Relaxed structures from a DFT study of an ordered monolayer of the sulfonic acid C18H38O3S (R-SO3H → RSO3* + H*, R = octadecyl, H* on a surface anion) on bare monoclinic ZrO2(-111)

They can include metastable forms, forms that only their symmetry keeps from distorting, and reference structures, such as a clean host or a free molecule. Many lattices were held, and may come from another functional. Learned potentials proposed many of the starting structures, and made any amorphous part.

A slab (36 C, 76 H, 30 O, 2 S and 12 Zr atoms), relaxed in rev-vdW-DF2 with the first 12 atoms held:
156
Lattice="6.3199 3.705 0 -5.6504 3.705 0 0 0 54" pbc="T T F"
O -3.968 3.232 1
O 5.032 4.147 1.446
O -1.214 4.237 1.537
Zr -2.443 2.347 1.899
O 2.582 4.364 1.926
O 1.8 2.027 2.142
Zr 3.832 2.599 2.155
Zr 0.589 0.353 2.428
Zr 0.657 3.833 2.431
O 0.226 5.848 2.948
O -0.562 2.257 3.149
O -3.377 3.098 3.498
O 3.756 2.936 4.143
O 1.039 3.894 4.531
O 0.257 0.314 4.749
Zr -0.112 5.776 5.075
Zr -0.268 2.299 5.333
O -1.393 4.167 5.297
O -2.234 1.723 5.535
Zr -3.361 3.548 5.513
Zr 2.816 3.858 5.774
O 1.815 1.86 6.131
O 1.647 5.684 6.302
O 4.565 3.002 6.644
O -0.305 2.631 7.403
O -3.04 3.497 7.747
O 2.514 3.805 7.899
Zr 1.461 1.724 8.247
Zr 1.959 5.722 8.536
O 0.21 0.141 8.585
O 0.008 5.154 8.554
Zr 4.508 3.234 8.694
Zr -1.247 3.628 9.007
O -2.392 5.432 9.26
O -2.323 1.573 9.496
O 0.576 2.796 9.814
H 3.949 5.254 10.486
H 0.635 2.405 10.715
O 1.673 5.788 10.707
O 5.103 3.089 10.939
O -1.604 3.707 11.072
O 0.809 0.7 11.43
S 0.851 6.8 11.469
S -1.57 3.301 12.532
O -2.384 2.102 12.705
H -3.365 4.75 12.816
H -1.808 5.575 12.949
O -0.199 3.221 13.021
H 0.372 5.278 13.217
C 0.824 6.281 13.182
C -2.375 4.695 13.29
H 1.895 6.176 13.423
H -0.111 0.929 13.741
H 4.715 3.736 13.675
C 5.766 3.659 13.999
H 1.43 2.197 14.82
C -2.475 4.625 14.806
H 2.951 3.064 14.932
H -3.009 3.707 15.111
C 2.426 2.161 15.297
H -1.469 4.567 15.258
C 5.804 3.516 15.527
H 4.098 4.825 15.709
H -0.675 1.945 15.791
H -5.12 3.448 15.884
H -0.346 6.292 15.858
C -1.205 1.039 16.142
H 0.565 3.571 16.725
C 2.273 2.251 16.81
H 2.113 4.406 16.838
H 1.719 1.37 17.187
C 1.552 3.533 17.225
H 3.269 2.21 17.293
C -1.316 1.084 17.668
H -3.02 2.417 17.65
H -1.468 3.241 17.764
H 4.456 3.902 18.036
H -0.309 1.028 18.125
C -2.026 2.361 18.137
H -0.336 5.012 18.617
C 1.364 3.679 18.732
H 1.217 5.838 18.73
H 0.796 2.812 19.12
C 0.65 4.972 19.121
H 2.351 3.637 19.233
H -3.917 3.816 19.555
C -2.209 2.488 19.652
H -2.369 4.649 19.671
H 3.549 5.321 20.033
C -2.931 3.778 20.058
H -1.22 2.447 20.15
H 4.392 2.738 20.515
H 5.938 3.577 20.634
C 0.454 5.125 20.628
H -0.105 4.253 21.016
C -0.273 6.41 21.021
H 1.441 5.092 21.131
H 0.8 1.543 21.451
H 2.341 2.389 21.565
C -3.132 3.935 21.567
C 1.785 1.517 21.956
H -3.689 3.063 21.958
H -2.147 3.908 22.074
H 3.459 4.159 22.424
H -1.32 1.303 22.537
C -0.47 6.557 22.529
C 4.446 4.132 22.925
H -1.024 5.68 22.914
H 0.517 6.528 23.031
H -0.137 2.993 23.348
C 1.582 1.679 23.464
H 1.406 3.838 23.458
H 1.023 0.808 23.856
C 0.85 2.966 23.851
H 2.566 1.652 23.971
H 2.532 5.591 24.33
H -2.245 2.733 24.434
C 4.252 4.282 24.434
C -2.799 1.86 24.828
H 3.697 3.407 24.823
H 5.24 4.253 24.934
H -1.065 4.443 25.257
C 0.652 3.127 25.359
H 0.481 5.285 25.358
H 0.093 2.256 25.751
C -0.075 4.414 25.753
H 1.639 3.096 25.861
H -4.702 3.334 26.23
C -2.988 2.018 26.337
H -3.155 4.174 26.32
C -3.711 3.308 26.725
H 2.774 4.853 26.732
H -1.999 1.987 26.834
H 3.676 2.191 27.171
C -0.261 4.574 27.263
H -0.426 6.734 27.259
H -0.821 3.706 27.659
C -0.981 5.865 27.66
H 0.728 4.541 27.759
H 0.042 1.095 28.108
H 1.587 1.936 28.165
C -3.896 3.488 28.233
C 1.034 1.082 28.598
H 1.864 6.332 28.643
H -2.907 3.463 28.729
H 2.76 3.647 29.125
H 4.316 4.498 29.214
C -1.155 6.026 29.171
C 3.77 3.608 29.566
H -1.705 5.153 29.566
H -0.16 5.996 29.654
C 0.865 1.29 30.102
H 0.338 2.232 30.324
H 0.287 0.468 30.555
H 1.842 1.326 30.611
H 3.659 3.693 30.658

A slab (36 C, 76 H, 30 O, 2 S and 12 Zr atoms), relaxed in rev-vdW-DF2 with the first 12 atoms held:
156
Lattice="6.3199 3.705 0 -5.6504 3.705 0 0 0 54" pbc="T T F"
O -3.968 3.232 1
O 5.032 4.147 1.446
O -1.214 4.237 1.537
Zr -2.443 2.347 1.899
O 2.582 4.364 1.926
O 1.8 2.027 2.142
Zr 3.832 2.599 2.155
Zr 0.589 0.353 2.428
Zr 0.657 3.833 2.431
O 0.226 5.848 2.948
O -0.562 2.257 3.149
O -3.377 3.098 3.498
O 3.764 2.943 4.147
O 1.041 3.914 4.528
O 0.244 0.296 4.75
Zr -0.115 5.779 5.088
Zr -0.274 2.298 5.304
O -1.396 4.165 5.272
Zr -3.359 3.551 5.513
O -2.236 1.721 5.555
Zr 2.813 3.845 5.785
O 1.795 1.865 6.059
O 1.663 5.681 6.335
O 4.546 2.978 6.675
O -0.286 2.632 7.37
O -3.044 3.665 7.742
O 2.429 3.689 7.901
Zr 1.422 1.746 8.187
Zr 1.986 5.69 8.529
O -5.438 3.825 8.564
O -0.034 5.117 8.643
Zr 4.54 3.327 8.727
Zr -1.265 3.507 9.029
O -2.306 1.582 9.125
O -2.479 5.475 9.532
O 0.507 2.676 9.834
H -2.572 5.398 10.506
H 0.507 2.15 10.676
O 1.727 5.783 10.712
O 5.158 3.116 10.954
O -1.723 3.605 11.095
O 0.889 0.688 11.439
S 0.912 6.788 11.476
S -1.56 3.321 12.588
O -0.147 3.264 12.939
H -3.303 4.837 12.859
H -1.717 5.647 12.894
O -2.369 2.183 12.979
C 0.882 6.302 13.199
C -2.29 4.791 13.286
H 0.415 5.306 13.252
H 1.954 6.185 13.432
H -0.036 0.969 13.692
H 4.79 3.78 13.705
C 5.849 3.71 13.998
H 1.508 2.288 14.824
C -2.35 4.788 14.805
H 2.993 3.224 14.856
H -2.845 3.864 15.157
H -1.332 4.781 15.234
C 2.519 2.313 15.269
C 5.938 3.63 15.53
H -0.597 2.064 15.717
H 4.202 4.898 15.723
H -4.974 3.604 15.854
H -0.175 6.408 15.914
C -1.087 1.158 16.122
H 0.627 3.662 16.748
H 2.128 4.587 16.736
C 2.411 2.445 16.782
H 1.916 1.549 17.203
H 3.424 2.469 17.23
C 1.642 3.7 17.188
C -1.145 1.26 17.648
H -2.925 2.491 17.664
H -1.421 3.408 17.661
H -0.121 1.276 18.069
C -1.907 2.515 18.099
H 4.689 4.066 18.071
H -0.251 5.11 18.645
H 1.251 6.035 18.633
C 1.534 3.892 18.697
H 1.049 3.005 19.148
H 2.551 3.931 19.135
C 0.764 5.15 19.087
C -2.018 2.699 19.615
H -3.807 3.92 19.57
H -2.307 4.846 19.56
C -2.793 3.961 20.013
H -2.507 1.812 20.062
H -1.004 2.736 20.059
H 6.018 3.783 20.539
H 4.516 2.858 20.558
C 0.652 5.345 20.597
H 0.166 4.458 21.046
H 1.668 5.382 21.036
C -0.117 6.603 20.993
H 0.949 1.687 21.47
H 2.451 2.612 21.455
C -2.913 4.169 21.525
C 1.964 1.729 21.912
H -3.402 3.287 21.981
H -1.9 4.211 21.97
H -1.169 1.532 22.454
H 3.647 4.316 22.466
C -0.22 6.797 22.505
C 4.664 4.352 22.904
H 0.799 6.834 22.939
H -0.704 5.911 22.958
C 1.849 1.937 23.423
H 0.063 3.164 23.383
H 1.566 4.086 23.369
C 1.08 3.2 23.82
H 1.362 1.055 23.88
H 2.864 1.977 23.865
H -2.041 2.986 24.362
C 4.556 4.545 24.416
H 2.774 5.772 24.373
C -2.53 2.102 24.814
H -0.747 0.875 24.854
H 4.068 3.66 24.867
C 0.973 3.392 25.334
H -0.811 4.62 25.321
H 0.693 5.541 25.302
C 0.21 4.652 25.75
H 0.486 2.505 25.782
H 1.991 3.424 25.769
C -2.641 2.299 26.325
H -4.419 3.529 26.272
H -2.913 4.444 26.26
C -3.405 3.564 26.716
H -1.625 2.332 26.765
H 3.188 5.121 26.776
H 3.987 2.367 27.246
H 5.494 3.28 27.238
C 0.114 4.837 27.266
H -0.373 3.95 27.715
H 1.134 4.866 27.696
C -0.646 6.098 27.681
H 0.362 1.311 28.134
H 1.873 2.215 28.131
C -3.522 3.777 28.226
C 1.368 1.347 28.594
H -4.021 2.902 28.685
H -2.51 3.81 28.672
H 3.117 3.838 29.202
H 4.644 4.745 29.211
C -0.751 6.28 29.197
C 4.145 3.843 29.6
H -1.247 5.395 29.636
H 0.266 6.298 29.631
C 1.236 1.573 30.099
H 0.683 2.501 30.321
H 0.698 0.74 30.581
H 2.225 1.65 30.578
H 4.077 3.945 30.695

A slab (36 C, 76 H, 30 O, 2 S and 12 Zr atoms), relaxed in rev-vdW-DF2 with the first 12 atoms held:
156
Lattice="6.3199 3.705 0 -5.6504 3.705 0 0 0 54" pbc="T T F"
O -3.968 3.232 1
O 5.032 4.147 1.446
O -1.214 4.237 1.537
Zr -2.443 2.347 1.899
O 2.582 4.364 1.926
O 1.8 2.027 2.142
Zr 3.832 2.599 2.155
Zr 0.589 0.353 2.428
Zr 0.657 3.833 2.431
O 0.226 5.848 2.948
O -0.562 2.257 3.149
O -3.377 3.098 3.498
O 3.762 2.942 4.15
O 1.043 3.909 4.534
O 0.245 0.308 4.752
Zr -0.116 5.782 5.091
Zr -0.272 2.309 5.336
O -1.393 4.165 5.284
O -2.231 1.722 5.548
Zr -3.364 3.544 5.489
Zr 2.821 3.855 5.789
O 1.817 1.859 6.068
O 1.657 5.684 6.32
O 4.562 2.983 6.687
O -0.259 2.648 7.413
O -3.058 3.6 7.672
O 2.407 3.721 7.895
Zr 1.515 1.724 8.157
Zr 2.003 5.706 8.52
O 0.249 0.153 8.648
O 0.04 5.08 8.704
Zr 4.518 3.29 8.751
Zr -1.36 3.586 8.979
O -2.307 1.59 9.132
O -2.413 5.443 9.281
O 0.589 2.678 10.045
H 0.961 3.408 10.595
H 0.544 1.852 10.687
O 1.709 5.694 10.768
O 5.149 3.066 10.994
O -1.759 3.571 11.035
O 0.885 0.637 11.412
S 0.9 6.732 11.497
S -1.535 3.391 12.522
O -0.097 3.367 12.801
H -3.263 4.914 12.758
H -1.689 5.725 12.771
O -2.298 2.265 13.028
C -2.254 4.88 13.192
C 0.922 6.329 13.239
H 0.436 5.348 13.351
H 2 6.206 13.442
H 0.093 1.015 13.701
H 4.88 3.891 13.693
C 5.929 3.779 14.007
H 1.594 2.469 14.705
C -2.313 4.895 14.713
H 3.117 3.342 14.802
H -2.832 3.988 15.073
H -1.295 4.862 15.144
C 2.594 2.443 15.179
C 5.984 3.698 15.538
H -2.001 1.357 15.67
H -0.435 2.139 15.746
H -4.938 3.618 15.886
H -0.184 6.5 15.909
C -0.993 1.257 16.113
H 0.755 3.89 16.624
C 2.445 2.545 16.693
H 2.318 4.701 16.723
H 1.88 1.673 17.074
C 1.748 3.836 17.114
H 3.443 2.49 17.173
C -1.113 1.337 17.635
H -2.783 2.71 17.583
H -1.211 3.498 17.69
H 4.631 4.177 18.015
H -0.113 1.262 18.104
C -1.793 2.638 18.075
H -0.088 5.354 18.528
C 1.579 3.979 18.623
H 1.485 6.14 18.645
H 0.998 3.122 19.013
C 0.898 5.284 19.029
H 2.571 3.913 19.111
H -3.641 4.169 19.465
C -1.976 2.791 19.585
H -2.069 4.955 19.594
H -2.564 1.938 19.975
C -2.661 4.102 19.978
H -0.99 2.726 20.087
H 4.691 3.094 20.431
C 0.71 5.428 20.538
H -0.059 0.18 20.566
H 0.125 4.569 20.919
C 0.022 6.731 20.941
H 1.696 5.361 21.038
H 1.105 1.925 21.35
H 2.671 2.723 21.493
C -2.871 4.264 21.484
C 2.082 1.865 21.869
H -3.459 3.408 21.866
H -1.892 4.205 21.999
H 3.79 4.524 22.335
C -0.182 6.87 22.448
H -0.966 1.621 22.477
C 4.769 4.463 22.849
H -0.765 6.007 22.822
H 0.799 6.807 22.959
H 0.181 3.376 23.259
C 1.865 2.017 23.376
H 1.744 4.18 23.397
H 1.28 1.156 23.751
C 1.162 3.317 23.771
H 2.843 1.959 23.893
H 2.876 5.955 24.244
H -1.882 3.055 24.385
C 4.56 4.6 24.356
H 3.978 3.735 24.727
C -2.463 2.191 24.758
H -0.78 0.834 24.869
H -0.737 4.807 25.188
C 0.954 3.457 25.28
H 0.823 5.618 25.311
H 0.376 2.59 25.652
C 0.25 4.751 25.69
H 1.936 3.398 25.789
H -4.357 3.683 26.155
C -2.672 2.33 26.265
H -2.794 4.49 26.272
H 3.065 5.172 26.638
C -3.373 3.63 26.661
H -1.692 2.27 26.777
H 4.013 2.535 27.117
H 5.573 3.348 27.223
C 0.056 4.892 27.201
H -0.52 4.026 27.58
C -0.647 6.187 27.61
H 1.041 4.836 27.703
H 0.387 1.427 28.049
H 1.943 2.244 28.11
C -3.57 3.796 28.168
C 1.378 1.398 28.539
H -4.148 2.939 28.563
H -2.586 3.75 28.674
H 3.09 3.955 29.094
C -0.826 6.332 29.123
H -1.672 1.1 29.182
C 4.103 3.912 29.53
H -1.381 5.457 29.506
H 0.167 6.292 29.609
C 1.213 1.603 30.044
H 0.705 2.555 30.269
H 0.619 0.792 30.496
H 2.191 1.618 30.552
H 3.998 3.99 30.623

A slab (18 C, 38 H, 27 O, 1 S and 12 Zr atoms), relaxed in rev-vdW-DF2 with the first 12 atoms held:
96
Lattice="6.3199 3.705 0 -5.6504 3.705 0 0 0 54" pbc="T T F"
O -3.968 3.232 1
O 5.032 4.147 1.446
O -1.214 4.237 1.537
Zr -2.443 2.347 1.899
O 2.582 4.364 1.927
O 1.8 2.027 2.142
Zr 3.832 2.599 2.155
Zr 0.589 0.353 2.428
Zr 0.657 3.833 2.431
O 0.226 5.848 2.948
O -0.562 2.257 3.149
O -3.377 3.098 3.498
O 3.768 2.974 4.149
O 1.05 3.913 4.525
O 0.245 0.308 4.752
Zr -0.118 5.779 5.09
O -1.408 4.171 5.213
Zr -0.267 2.307 5.296
Zr -3.368 3.57 5.507
O -2.217 1.73 5.61
Zr 2.817 3.851 5.802
O 1.794 1.883 6.097
O 1.654 5.677 6.326
O 4.528 2.926 6.697
O -0.213 2.83 7.337
O -3.041 3.645 7.664
O 2.462 3.757 7.952
Zr 1.515 1.781 8.256
O 0.207 0.209 8.465
Zr 2.016 5.774 8.518
Zr 4.518 3.317 8.762
O 0.077 5.185 8.804
Zr -1.26 3.57 8.868
O -2.29 1.688 9.2
O -2.38 5.383 9.384
O 0.396 2.652 9.922
H 0.416 2.079 10.728
O 1.873 6.224 10.703
O 5.197 3.356 10.919
S 0.876 6.93 11.572
H -0.141 4.252 11.693
O 0.722 0.795 12.059
H -1.401 5.175 12.544
H -1.58 2.216 12.666
C -0.398 4.728 12.656
C 0.619 5.829 12.954
H 1.618 5.424 13.176
C -1.562 2.686 13.668
H 0.557 3.103 13.712
H 3.644 3.838 13.685
H -2.516 3.239 13.77
C -0.393 3.667 13.759
H 0.302 6.468 13.793
H -0.499 1.071 14.616
C -1.467 1.594 14.737
H 2.605 1.732 14.689
C 3.707 4.288 14.697
H -0.415 4.162 14.751
H 2.75 4.82 14.856
H -0.871 6.346 15.622
H -1.432 2.063 15.741
C 2.666 2.179 15.701
C 3.821 3.181 15.747
H -4.098 3.335 15.69
H 1.71 2.718 15.849
H -1.917 4.226 16.597
C -4.032 3.778 16.704
C -2.869 4.771 16.743
H 1.171 4.921 16.703
H 3.871 3.639 16.755
H 0.666 0.615 16.86
H -2.961 2.113 17.579
C -3.911 2.659 17.739
H 0.15 2.801 17.717
C 1.244 5.373 17.712
H -2.807 5.22 17.754
H 0.294 5.92 17.867
H 2.321 3.723 18.604
H -0.905 0.715 18.745
C 0.211 3.26 18.724
H -3.834 3.104 18.75
C 1.366 4.261 18.754
H -0.746 3.796 18.871
H 1.292 1.615 19.628
H -1.268 5.996 19.75
C -0.821 1.158 19.757
C 0.337 2.157 19.777
H 1.43 4.712 19.764
H -1.773 1.697 19.931
H 0.946 6.914 20.611
H 0.404 2.619 20.781
C 4.484 2.744 20.751
C 5.642 3.74 20.786
H 3.527 3.238 20.986
H -1.024 5.63 21.474
H -0.598 0.477 21.797

A slab (18 C, 38 H, 27 O, 1 S and 12 Zr atoms), relaxed in rev-vdW-DF2 with the first 12 atoms held:
96
Lattice="6.3199 3.705 0 -5.6504 3.705 0 0 0 54" pbc="T T F"
O -3.968 3.232 1
O 5.032 4.147 1.446
O -1.214 4.237 1.537
Zr -2.443 2.347 1.899
O 2.582 4.364 1.927
O 1.8 2.027 2.142
Zr 3.832 2.599 2.155
Zr 0.589 0.353 2.428
Zr 0.657 3.833 2.431
O 0.226 5.848 2.948
O -0.562 2.257 3.149
O -3.377 3.098 3.498
O 3.771 2.968 4.138
O 1.047 3.917 4.523
O 0.244 0.314 4.753
Zr -0.1 5.779 5.057
O -1.399 4.168 5.217
Zr -0.274 2.315 5.343
Zr -3.361 3.576 5.517
O -2.218 1.726 5.619
Zr 2.795 3.86 5.766
O 1.8 1.878 6.083
O 1.655 5.698 6.317
O 4.525 2.911 6.642
O -0.212 2.829 7.397
O -2.994 3.644 7.712
O 2.447 3.767 7.872
Zr 1.517 1.782 8.249
O 0.223 0.184 8.407
Zr 2.065 5.758 8.511
Zr 4.549 3.317 8.607
O 0.124 5.209 8.946
Zr -1.241 3.604 9.021
O -2.24 1.579 9.141
O -2.344 5.484 9.327
O 0.488 2.616 9.925
O -4.215 2.766 10.617
H 0.623 2.233 10.817
O -1.93 3.48 11.184
H 3.461 4.158 11.64
S -3.334 3.352 11.676
O -3.895 4.579 12.213
H -1.424 1.133 12.443
C 3.835 4.572 12.594
H -1.098 5.594 12.552
C 3.044 5.825 12.961
H 1.986 5.597 13.171
H -0.336 3.334 13.552
C -0.982 6.056 13.551
H 0.054 6.444 13.606
H 2.663 3.13 13.701
C 3.697 3.52 13.698
H -2.849 2.63 13.839
H 0.342 1.088 14.565
C -0.259 3.802 14.554
H 0.787 4.152 14.646
H -2.253 4.652 14.573
C -1.204 5 14.635
H 3.859 3.999 14.684
C 0.403 1.547 15.571
H -1.577 2.411 15.57
C -0.527 2.757 15.638
H -1.103 5.474 15.632
H 1.643 6.235 15.586
H 1.452 1.886 15.68
H 5.373 3.855 16.529
C 0.1 0.496 16.64
H -0.439 3.234 16.633
H 2.321 3.99 16.59
C 1.707 6.701 16.589
H -3.566 3.342 16.699
H 0.37 5.282 17.527
H 0.16 0.964 17.642
C 2.367 4.451 17.597
H -2.664 5.434 17.593
C 1.41 5.642 17.65
H 3.407 4.814 17.716
H 1.039 3.022 18.529
C 3.037 2.195 18.597
H -1.974 3.19 18.618
H 4.077 2.556 18.714
C 2.078 3.384 18.652
H 1.453 6.105 18.655
H -3.942 4.478 19.541
H -1.325 0.912 19.64
C -1.945 3.653 19.624
H 2.122 3.843 19.659
C -2.904 4.843 19.662
H -0.907 4.013 19.764
H -3.298 2.239 20.539
C -1.301 1.399 20.63
C -2.259 2.589 20.678
H -2.862 5.314 20.663
H -0.263 1.718 20.816
H 4.762 4.342 21.383
H -2.226 3.053 21.681

A slab (18 C, 38 H, 27 O, 1 S and 12 Zr atoms), relaxed in rev-vdW-DF2 with the first 12 atoms held:
96
Lattice="6.3199 3.705 0 -5.6504 3.705 0 0 0 54" pbc="T T F"
O -3.968 3.232 1
O 5.032 4.147 1.446
O -1.214 4.237 1.537
Zr -2.443 2.347 1.899
O 2.582 4.364 1.927
O 1.8 2.027 2.142
Zr 3.832 2.599 2.155
Zr 0.589 0.353 2.428
Zr 0.657 3.833 2.431
O 0.226 5.848 2.948
O -0.562 2.257 3.149
O -3.377 3.098 3.498
O 3.766 2.965 4.15
O 1.048 3.909 4.526
O 0.248 0.309 4.749
Zr -0.118 5.781 5.09
O -1.403 4.172 5.232
Zr -0.267 2.305 5.302
Zr -3.366 3.568 5.504
O -2.223 1.729 5.594
Zr 2.818 3.847 5.8
O 1.796 1.879 6.105
O 1.657 5.677 6.318
O 4.537 2.949 6.693
O -0.239 2.774 7.351
O -3.046 3.636 7.662
O 2.456 3.75 7.95
Zr 1.504 1.769 8.264
O 0.218 0.195 8.511
Zr 2.023 5.765 8.503
O 0.058 5.174 8.741
Zr 4.518 3.32 8.763
Zr -1.267 3.577 8.878
O -2.287 1.682 9.196
O -2.392 5.385 9.385
O 0.385 2.645 9.934
H 0.74 3.207 10.655
O 1.821 5.941 10.707
O 5.214 3.251 10.908
S 0.576 6.068 11.545
H 1.135 1.167 11.697
O 0.054 4.764 11.936
H -3.221 3.976 12.512
H 2.528 3.251 12.643
C -4.232 4.399 12.652
C 1.106 6.977 12.982
H 5.818 3.657 13.411
C 2.556 2.769 13.64
H 3.529 2.243 13.695
H 0.452 2.284 13.743
H 3.686 5.302 13.674
H 1.531 6.235 13.672
C 1.421 1.751 13.76
H 1.499 4.362 14.635
H 1.488 1.257 14.75
H -1.623 3.72 14.667
C 2.472 3.842 14.728
C 3.615 4.858 14.688
H 4.571 4.327 14.853
H -3.785 2.797 15.609
C -2.823 2.264 15.734
C -1.673 3.272 15.679
H 2.455 3.357 15.724
H -0.573 5.828 15.664
H -0.713 2.738 15.819
H -2.743 4.921 16.588
H -0.186 0.538 16.68
C -1.785 4.383 16.724
C -0.63 5.384 16.678
H 3.454 5.514 16.743
H 0.327 4.848 16.828
H 3.948 3.341 17.558
H 0.831 2.661 17.699
C 6.062 3.789 17.689
H -1.835 3.931 17.734
C -0.752 6.501 17.715
H 1.363 6.948 17.842
H -1.335 1.732 18.586
C -0.379 1.194 18.734
C 0.776 2.196 18.704
H 1.883 4.739 18.717
H -0.827 6.053 18.726
H 1.733 1.659 18.843
H -0.302 3.831 19.627
H -0.441 0.74 19.743
H -3.409 3.173 19.708
C 1.809 4.299 19.731
C 0.657 3.293 19.762
H 2.765 3.767 19.901
H 0.707 5.949 20.585
C -3.502 2.724 20.711
H 0.605 2.828 20.766
C 1.666 5.424 20.757
H -2.541 2.237 20.943
H -3.647 3.544 21.431
H 1.595 4.986 21.769
